Relaxed structures from a DFT study of the etch step (*C)2SiF2 + HF(g) → (*C)SiF3 + *CH (HF breaking the Si-C back bond; once the site has reacted with 1 HF) on 4H-SiC(0001), with one H on each top Si atom

They can include metastable forms, forms that only their symmetry keeps from distorting, and reference structures, such as a clean host or a free molecule. Many lattices were held, and may come from another functional. Learned potentials proposed many of the starting structures, and made any amorphous part.

A slab (48 C, 3 F, 25 H and 48 Si atoms), relaxed in r2SCAN+rVV10 with the first 36 atoms held:
124
Lattice="10.6518 0 0 -5.3259 9.2248 0 0 0 27.5" pbc="T T F"
H 0 0 6
H 5.326 0 6
H 2.663 1.537 6
H 7.989 1.537 6
H 0 3.075 6
H 5.326 3.075 6
H -2.663 4.612 6
H 2.663 4.612 6
H 0 6.15 6
H 5.326 6.15 6
H -2.663 7.687 6
H 2.663 7.687 6
C 0 0 7.098
C 5.326 0 7.098
C 2.663 1.537 7.098
C 7.989 1.537 7.098
C 0 3.075 7.098
C 5.326 3.075 7.098
C -2.663 4.612 7.098
C 2.663 4.612 7.098
C 0 6.15 7.098
C 5.326 6.15 7.098
C -2.663 7.687 7.098
C 2.663 7.687 7.098
Si 3.551 0 7.729
Si 8.877 0 7.729
Si 0.888 1.537 7.729
Si 6.214 1.537 7.729
Si -1.775 3.075 7.729
Si 3.551 3.075 7.729
Si 0.888 4.612 7.729
Si 6.213 4.612 7.729
Si -1.775 6.15 7.729
Si 3.551 6.15 7.729
Si -4.438 7.687 7.729
Si 0.888 7.687 7.729
C 8.872 0.011 9.618
C 0.891 1.533 9.599
C 6.21 1.539 9.62
C -1.778 3.078 9.621
C 3.555 3.073 9.618
C 0.89 4.612 9.608
C 6.217 4.612 9.626
C -1.778 6.147 9.621
C 3.555 6.152 9.618
C 0.891 7.692 9.599
C 6.21 7.686 9.62
C -1.779 9.215 9.618
Si -0.002 0.005 10.237
Si 2.661 1.532 10.234
Si 0.006 3.066 10.223
Si 2.665 4.613 10.24
Si 0.006 6.159 10.222
Si 2.661 7.693 10.234
Si -0.002 9.22 10.237
Si 7.98 1.549 10.259
Si 5.33 3.077 10.26
Si 7.987 4.613 10.269
Si 5.33 6.148 10.26
Si -2.672 7.677 10.259
C -0.005 0.011 12.113
C 2.658 1.525 12.107
C 0.017 3.056 12.086
C 2.662 4.612 12.119
C 0.016 6.169 12.086
C 2.658 7.7 12.106
C -0.005 9.215 12.113
C 7.973 1.558 12.157
C 5.331 3.078 12.155
C -2.645 4.613 12.182
C 5.331 6.147 12.155
C -2.679 7.668 12.156
Si 4.427 1.521 12.735
Si 1.782 3.064 12.74
Si -0.817 4.613 12.687
Si 1.782 6.161 12.741
Si 4.427 7.704 12.735
Si 7.09 0.006 12.759
Si 9.756 1.545 12.758
Si 7.098 3.098 12.841
Si 4.426 4.612 12.779
Si 7.098 6.129 12.842
Si -0.896 7.679 12.757
Si -3.561 9.218 12.76
C -0.682 4.612 14.532
C 7.068 0.015 14.648
C 4.389 1.485 14.597
C 9.735 1.557 14.649
C 1.787 3.054 14.626
C 1.787 6.17 14.626
C -0.916 7.668 14.646
C 4.389 7.74 14.596
C -3.584 9.209 14.647
H -1.754 4.611 14.667
C 4.402 4.612 14.676
C 7.026 3.083 14.799
C 7.027 6.143 14.799
Si 2.639 1.51 15.249
Si 2.64 7.713 15.249
Si 10.62 0.011 15.259
Si 7.97 1.531 15.316
Si 5.187 3.001 15.292
Si 0.033 3.055 15.256
Si 2.625 4.612 15.262
Si 0.032 6.17 15.257
Si 5.186 6.224 15.288
Si -2.681 7.695 15.322
Si -0.033 9.213 15.255
Si 7.408 4.613 15.798
H 5.281 0.013 16.742
H 2.659 1.514 16.737
H 5.003 2.832 16.749
H 0.059 3.063 16.738
H 2.584 4.611 16.749
H 0.057 6.165 16.739
H 4.989 6.393 16.743
H 2.661 7.706 16.737
H 5.284 9.209 16.747
H 8.016 1.457 16.801
F -1.997 4.616 16.804
H -2.627 7.775 16.804
F 6.362 4.611 17.051
H 6.459 5.856 18.417
F 6.595 6.654 18.869

A slab (48 C, 3 F, 25 H and 48 Si atoms), relaxed in r2SCAN+rVV10 with the first 36 atoms held:
124
Lattice="10.6518 0 0 -5.3259 9.2248 0 0 0 27.5" pbc="T T F"
H 0 0 6
H 5.326 0 6
H 2.663 1.537 6
H 7.989 1.537 6
H 0 3.075 6
H 5.326 3.075 6
H -2.663 4.612 6
H 2.663 4.612 6
H 0 6.15 6
H 5.326 6.15 6
H -2.663 7.687 6
H 2.663 7.687 6
C 0 0 7.098
C 5.326 0 7.098
C 2.663 1.537 7.098
C 7.989 1.537 7.098
C 0 3.075 7.098
C 5.326 3.075 7.098
C -2.663 4.612 7.098
C 2.663 4.612 7.098
C 0 6.15 7.098
C 5.326 6.15 7.098
C -2.663 7.687 7.098
C 2.663 7.687 7.098
Si 3.551 0 7.729
Si 8.877 0 7.729
Si 0.888 1.537 7.729
Si 6.214 1.537 7.729
Si -1.775 3.075 7.729
Si 3.551 3.075 7.729
Si 0.888 4.612 7.729
Si 6.213 4.612 7.729
Si -1.775 6.15 7.729
Si 3.551 6.15 7.729
Si -4.438 7.687 7.729
Si 0.888 7.687 7.729
C 8.873 0.01 9.618
C 0.89 1.533 9.6
C 6.21 1.539 9.619
C -1.778 3.079 9.621
C 3.555 3.073 9.619
C 0.89 4.612 9.608
C 6.217 4.613 9.626
C -1.778 6.146 9.621
C 3.555 6.152 9.618
C 0.89 7.692 9.6
C 6.21 7.685 9.62
C -1.779 9.215 9.618
Si -0.001 0.005 10.237
Si 2.661 1.532 10.234
Si 0.006 3.066 10.223
Si 2.666 4.612 10.241
Si 0.006 6.159 10.223
Si 2.661 7.693 10.234
Si -0.002 9.22 10.237
Si 7.98 1.548 10.258
Si 5.33 3.077 10.26
Si 7.987 4.613 10.269
Si 5.33 6.148 10.26
Si -2.671 7.676 10.258
C -0.004 0.01 12.113
C 2.659 1.526 12.107
C 0.017 3.057 12.087
C 2.663 4.612 12.12
C 0.016 6.168 12.087
C 2.658 7.699 12.107
C -0.005 9.215 12.113
C 7.973 1.557 12.155
C 5.331 3.079 12.155
C -2.645 4.612 12.182
C 5.331 6.146 12.155
C -2.679 7.668 12.156
Si 4.428 1.522 12.736
Si 1.783 3.065 12.741
Si -0.819 4.612 12.69
Si 1.783 6.16 12.741
Si 4.428 7.703 12.735
Si 7.091 0.006 12.759
Si 9.756 1.545 12.755
Si 7.098 3.097 12.841
Si 4.426 4.612 12.782
Si 7.098 6.128 12.841
Si -0.895 7.68 12.756
Si -3.561 9.219 12.759
C -0.683 4.612 14.536
C 7.069 0.015 14.647
C 4.39 1.486 14.597
C 9.736 1.556 14.645
C 1.789 3.054 14.626
C 1.788 6.171 14.626
C -0.916 7.669 14.646
C 4.39 7.739 14.596
C -3.583 9.211 14.648
H -1.754 4.61 14.679
C 4.402 4.612 14.681
C 7.027 3.081 14.797
C 7.027 6.144 14.796
Si 2.641 7.713 15.25
Si 10.619 0.011 15.255
Si 2.641 1.512 15.25
Si 7.97 1.531 15.314
Si 5.186 3 15.298
Si 0.035 3.052 15.253
Si 2.626 4.613 15.268
Si 0.034 6.172 15.254
Si 5.186 6.225 15.298
Si -2.682 7.695 15.314
Si -0.032 9.214 15.255
Si 7.388 4.613 15.798
H 5.282 0.012 16.743
H 2.662 1.519 16.738
H 0.059 3.053 16.735
H 0.059 6.171 16.736
H 2.663 7.707 16.737
H 5.28 9.212 16.743
H 8.021 1.457 16.799
H 5 2.823 16.753
F -2.003 4.614 16.814
H 2.579 4.612 16.754
H 5 6.403 16.752
H -2.632 7.768 16.799
F 6.354 4.613 17.03
H -0.947 4.606 18.329
F -0.256 4.604 18.946
